Relaxed crystal structures

Co19Si8B4 (C2), relaxed in r2SCAN:
{"group": "C2", "cell": {"a": 9.507, "b": 8.533, "c": 8.422, "beta": 116.12}, "sites": [["Co", "2a", 0, 0, 0], ["Co", "4c", -0.0017, 0.0002, 0.7172], ["Co", "4c", 0.0737, 0.7028, 0.4093], ["Co", "4c", 0.0738, 0.2962, 0.6652], ["Co", "4c", 0.0776, 0.2933, 0.1632], ["Co", "4c", 0.0774, 0.7071, 0.9123], ["Co", "4c", 0.2028, 0.4256, 0.4787], ["Co", "4c", 0.2029, 0.5733, 0.2237], ["Co", "4c", 0.2069, 0.423, 0.9792], ["Co", "4c", 0.2072, 0.5778, 0.7272], ["Si", "4c", 0.1617, 0.1617, 0.9469], ["Si", "4c", 0.1626, 0.8373, 0.2122], ["Si", "4c", 0.1626, 0.1623, 0.4846], ["Si", "4c", 0.1613, 0.8385, 0.6781], ["B", "2a", 0, 0.499, 0], ["B", "2b", 0, 0.5008, 0.5], ["B", "4c", 0.0032, 0.4998, 0.7546]]}

Fe2Co3Si (Cmmm), relaxed in r2SCAN:
{"group": "Cmmm", "cell": {"a": 3.97, "b": 11.923, "c": 2.83}, "sites": [["Fe", "4i", 0, 0.3337, 0], ["Co", "2c", 0.5, 0, 0.5], ["Co", "4j", 0, 0.1653, 0.5], ["Si", "2a", 0, 0, 0]]}

Fe2Co3Si (P-3m1), relaxed in r2SCAN:
{"group": "P-3m1", "cell": {"a": 3.978, "c": 4.888}, "sites": [["Si", "1a", 0, 0, 0], ["Co", "1b", 0, 0, 0.5], ["Co", "2d", "1/3", "2/3", 0.1665], ["Fe", "2d", "1/3", "2/3", 0.6713]]}

Co6Si2B (P-62m), relaxed in r2SCAN:
{"group": "P-62m", "cell": {"a": 6.212, "c": 2.705}, "sites": [["Co", "3f", 0.244, 0, 0], ["Co", "3g", 0.6073, 0, 0.5], ["Si", "2c", "1/3", "2/3", 0], ["B", "1b", 0, 0, 0.5]]}
